Relaxed structures: P63/mmc MoS2(0001) on Fd-3m C(111)

4 cells of MoS2(0001) on 7 of C(111), with [1-210] along [2-31]; the film is strained by +4.9% and +4.9% in the plane and −1.9% along its normal. The learned potential PET-MAD placed the film on the substrate, for up to three pairs of terminations. DFT then relaxed up to 6 Å on each side of the interface, with the rest of the substrate held and the rest of the film rigid, and the same atoms of each slab alone.

The strained slab of P63/mmc MoS2(0001) alone (16 Mo and 32 S atoms), relaxed in r2SCAN+rVV10:
48
Lattice="-1.2582 6.5379 0 -5.0329 -4.3586 0 0 0 34.56" pbc="T T F"
S -3.782 -2.167 6.646
S -1.266 0.012 6.646
S -4.411 1.101 6.646
S -1.895 3.281 6.646
Mo -5.04 -0.715 8.155
Mo -2.524 1.465 8.155
Mo -5.669 2.554 8.154
Mo -3.153 4.734 8.155
S -3.782 -2.168 9.664
S -1.265 0.012 9.664
S -4.411 1.101 9.664
S -1.894 3.281 9.664
S -5.041 -0.723 12.726
S -2.525 1.457 12.726
S -5.671 2.546 12.726
S -3.154 4.726 12.726
Mo -3.782 -2.175 14.239
Mo -1.266 0.005 14.239
Mo -4.411 1.094 14.239
Mo -1.895 3.274 14.239
S -5.04 -0.724 15.754
S -2.524 1.455 15.754
S -5.669 2.545 15.754
S -3.153 4.724 15.754
S -3.781 -2.176 18.806
S -1.265 0.003 18.806
S -4.41 1.093 18.806
S -1.894 3.272 18.806
Mo -5.041 -0.724 20.32
Mo -2.524 1.455 20.32
Mo -5.67 2.545 20.32
Mo -3.153 4.724 20.32
S -3.781 -2.177 21.834
S -1.265 0.002 21.834
S -4.411 1.092 21.834
S -1.894 3.271 21.834
S -5.048 -0.719 24.878
S -2.531 1.461 24.878
S -5.677 2.55 24.878
S -3.161 4.73 24.878
Mo -3.787 -2.171 26.393
Mo -1.271 0.008 26.393
Mo -4.417 1.098 26.393
Mo -1.9 3.277 26.393
S -5.046 -0.719 27.906
S -2.529 1.46 27.906
S -5.675 2.55 27.906
S -3.158 4.729 27.906
